Relaxed crystal structures

ThCu2Al3 (P6/mmm), relaxed in r2SCAN:
{"group": "P6/mmm", "cell": {"a": 5.414, "c": 4.051}, "sites": [["Th", "1a", 0, 0, 0], ["Cu", "2c", "1/3", "2/3", 0], ["Al", "3g", 0.5, 0, 0.5]]}

TbCu2Al3 (P6/mmm), relaxed in r2SCAN:
{"group": "P6/mmm", "cell": {"a": 5.315, "c": 4.029}, "sites": [["Tb", "1a", 0, 0, 0], ["Cu", "2c", "1/3", "2/3", 0], ["Al", "3g", 0.5, 0, 0.5]]}

LaCu2Al3 (P6/mmm), relaxed in r2SCAN:
{"group": "P6/mmm", "cell": {"a": 5.455, "c": 4.102}, "sites": [["La", "1a", 0, 0, 0], ["Cu", "2c", "1/3", "2/3", 0], ["Al", "3g", 0.5, 0, 0.5]]}

ThCu2Ga3 (P6/mmm), relaxed in r2SCAN:
{"group": "P6/mmm", "cell": {"a": 5.381, "c": 4.044}, "sites": [["Th", "1a", 0, 0, 0], ["Cu", "2c", "1/3", "2/3", 0], ["Ga", "3g", 0.5, 0, 0.5]]}

TbCu2Ga3 (P6/mmm), relaxed in r2SCAN:
{"group": "P6/mmm", "cell": {"a": 5.265, "c": 4.028}, "sites": [["Tb", "1a", 0, 0, 0], ["Cu", "2c", "1/3", "2/3", 0], ["Ga", "3g", 0.5, 0, 0.5]]}

LaCu2Ga3 (P6/mmm), relaxed in r2SCAN:
{"group": "P6/mmm", "cell": {"a": 5.407, "c": 4.095}, "sites": [["La", "1a", 0, 0, 0], ["Cu", "2c", "1/3", "2/3", 0], ["Ga", "3g", 0.5, 0, 0.5]]}
